Relaxed structures: P21/c TlAsS2(001) on P63mc InN(11-20)

1 cell of TlAsS2(001) on 2 of InN(11-20), with [100] along [1-100]; the film is strained by +0.8% and +0.4% in the plane and +0.0% along its normal. The learned potential PET-MAD placed the film on the substrate, for up to three pairs of terminations. DFT then relaxed up to 6 Å on each side of the interface, with the rest of the substrate held and the rest of the film rigid, and the same atoms of each slab alone.

The interface (16 As, 52 In, 52 N, 32 S and 16 Tl atoms), relaxed in r2SCAN+rVV10:
168
Lattice="0 6.1322 0 -11.4461 0 0 0 0 60.48" pbc="T T F"
N -10.735 1.997 7.521
N -5.012 1.997 7.521
N -7.873 4.13 7.524
N -2.15 4.13 7.524
In -8.709 2.245 7.77
In -2.986 2.245 7.77
In -5.847 3.882 7.774
In -0.124 3.882 7.774
In -11.436 0.993 9.273
N -7.876 1.031 9.318
In -5.713 0.993 9.273
N -2.153 1.031 9.318
N -10.738 5.1 9.319
In -8.574 5.137 9.276
N -5.014 5.1 9.319
In -2.851 5.137 9.276
N -10.751 2.032 11.075
N -5.028 2.032 11.075
In -8.581 2.053 11.113
In -2.858 2.053 11.113
In -11.443 4.077 11.113
N -7.89 4.099 11.075
In -5.72 4.077 11.113
N -2.167 4.099 11.075
In -11.435 1.022 12.854
N -7.88 1.022 12.854
In -5.713 1.022 12.854
N -2.157 1.022 12.854
N -10.741 5.11 12.854
In -8.574 5.11 12.854
N -5.018 5.11 12.854
In -2.851 5.11 12.854
N -10.741 2.044 14.624
In -8.574 2.044 14.624
N -5.018 2.044 14.624
In -2.851 2.044 14.624
In -11.435 4.088 14.624
N -7.88 4.088 14.624
In -5.713 4.088 14.624
N -2.157 4.088 14.624
In -11.435 1.022 16.395
N -7.88 1.022 16.395
In -5.713 1.022 16.395
N -2.157 1.022 16.395
N -10.741 5.11 16.395
In -8.574 5.11 16.395
N -5.018 5.11 16.395
In -2.851 5.11 16.395
N -10.741 2.044 18.165
In -8.574 2.044 18.165
N -5.018 2.044 18.165
In -2.851 2.044 18.165
In -11.435 4.088 18.165
N -7.88 4.088 18.165
In -5.713 4.088 18.165
N -2.157 4.088 18.165
In -11.435 1.022 19.935
N -7.88 1.022 19.935
In -5.713 1.022 19.935
N -2.157 1.022 19.935
N -10.741 5.11 19.935
In -8.574 5.11 19.935
N -5.018 5.11 19.935
In -2.851 5.11 19.935
N -10.741 2.044 21.705
In -8.574 2.044 21.705
N -5.018 2.044 21.705
In -2.851 2.044 21.705
In -11.435 4.088 21.705
N -7.88 4.088 21.705
In -5.713 4.088 21.705
N -2.157 4.088 21.705
In -11.435 1.022 23.475
N -7.88 1.022 23.475
In -5.713 1.022 23.475
N -2.157 1.022 23.475
N -10.741 5.11 23.475
In -8.574 5.11 23.475
N -5.018 5.11 23.475
In -2.851 5.11 23.475
N -10.752 2.04 25.234
In -8.588 2.041 25.231
N -5.018 2.037 25.236
In -2.856 2.055 25.246
In -11.434 4.083 25.243
N -7.886 4.08 25.232
In -5.721 4.073 25.212
N -2.159 4.102 25.273
In -11.419 1.032 27.047
N -7.88 1.001 27.002
In -5.721 1.013 27.023
N -2.143 1.05 27.046
N -10.761 5.117 27.017
In -8.593 5.105 27.002
N -5.006 5.124 26.958
In -2.863 5.161 27.013
In -5.777 3.99 28.591
N -5.004 2.04 28.729
In -8.666 2.129 28.661
N -7.874 4.08 28.74
N -10.738 2.045 28.755
In -2.901 2.06 28.759
In -11.391 4.03 28.754
N -2.168 4.143 28.804
As -2.442 4.573 30.619
Tl -8.255 5.75 30.603
S -4.8 4.975 30.74
S -10.961 4.924 31.09
Tl -5.431 1.813 31.25
S -2.315 2.38 31.259
As -10.553 2.786 31.896
S -8.21 3.088 31.971
As -4.881 5.468 33.252
S -2.788 5.419 33.704
S -8.219 5.961 33.821
S -10.953 3.016 34.051
S -5.6 3.521 34.097
As -7.973 3.812 34.15
Tl -2.388 2.455 34.457
Tl -10.991 6.076 34.926
Tl -6.836 1.252 36.372
Tl -3.929 4.592 36.953
S -6.874 4.41 37.199
As -10.012 3.273 37.356
S -9.626 1.12 37.533
S -0.843 3.432 37.732
S -3.692 1.514 37.92
As -1.383 1.202 38.072
As -7.121 4.223 39.362
S -9.416 3.946 39.524
S -6.541 2.007 39.718
S -3.905 4.336 39.921
As -4.265 2.171 40.087
S -1.133 1 40.229
Tl -9.613 0.867 40.491
Tl -1.098 4.218 41.08
Tl -5.416 5.85 42.33
Tl -8.344 3.093 42.915
S -5.38 2.94 43.176
As -2.249 1.775 43.322
S -2.608 5.743 43.487
S -11.417 1.93 43.691
S -8.54 0.008 43.888
As -10.837 5.85 44.042
As -5.117 2.739 45.333
S -2.812 2.422 45.495
S -5.657 0.508 45.676
S -8.327 2.838 45.872
As -7.933 0.686 46.05
S -11.08 5.67 46.208
Tl -2.575 5.478 46.451
Tl -11.113 2.701 47.034
Tl -6.896 4.328 48.35
Tl -4.032 1.451 48.914
S -6.981 1.382 49.211
As -10.065 0.253 49.399
S -9.692 4.223 49.523
S -0.916 0.406 49.775
S -3.76 4.505 49.802
As -1.454 4.288 50.019
As -7.143 1.114 51.375
S -9.47 0.861 51.556
S -6.65 4.995 51.601
S -4.056 1.136 51.914
As -4.39 5.095 51.982
S -1.264 4.031 52.178
Tl -9.675 3.912 52.504
Tl -1.322 1.058 52.909

The strained slab of P21/c TlAsS2(001) alone (16 As, 32 S and 16 Tl atoms), relaxed in r2SCAN+rVV10:
64
Lattice="0 6.1322 0 -11.4461 0 0 0 0 35.84" pbc="T T F"
Tl -5.23 2.803 6.769
Tl -8.306 6.07 7.213
S -5.317 5.968 7.48
S -2.481 2.656 7.733
As -2.142 4.825 7.65
S -11.322 4.942 8.047
S -8.501 2.972 8.097
As -10.834 2.685 8.286
As -5.086 5.687 9.627
S -2.775 5.423 9.819
S -5.617 3.418 9.872
S -8.274 5.744 10.14
As -7.91 3.572 10.252
S -11.023 2.408 10.447
Tl -2.51 2.339 10.729
Tl -11.062 5.603 11.291
Tl -6.87 1.122 12.588
Tl -3.963 4.462 13.169
S -6.908 4.28 13.415
As -10.046 3.143 13.572
S -9.66 0.99 13.748
S -0.877 3.302 13.948
S -3.726 1.384 14.136
As -1.417 1.073 14.288
As -7.155 4.093 15.578
S -9.45 3.816 15.74
S -6.575 1.877 15.934
S -3.939 4.206 16.137
As -4.299 2.041 16.303
S -1.167 0.87 16.445
Tl -9.647 0.737 16.707
Tl -1.132 4.089 17.295
Tl -5.45 5.72 18.546
Tl -8.378 2.963 19.131
S -5.414 2.81 19.392
As -2.284 1.645 19.538
S -2.642 5.613 19.703
S -0.005 1.8 19.907
S -8.574 6.011 20.104
As -10.871 5.72 20.258
As -5.151 2.609 21.549
S -2.846 2.292 21.711
S -5.691 0.379 21.892
S -8.361 2.708 22.088
As -7.967 0.556 22.265
S -11.114 5.54 22.424
Tl -2.609 5.348 22.667
Tl -11.147 2.571 23.25
Tl -6.93 4.199 24.566
Tl -4.066 1.321 25.13
S -7.015 1.252 25.427
As -10.099 0.124 25.615
S -9.726 4.093 25.739
S -0.951 0.276 25.991
S -3.794 4.375 26.018
As -1.488 4.158 26.235
As -7.177 0.984 27.591
S -9.504 0.731 27.772
S -6.684 4.865 27.817
S -4.09 1.006 28.13
As -4.424 4.965 28.198
S -1.298 3.901 28.394
Tl -9.709 3.783 28.719
Tl -1.356 0.928 29.124
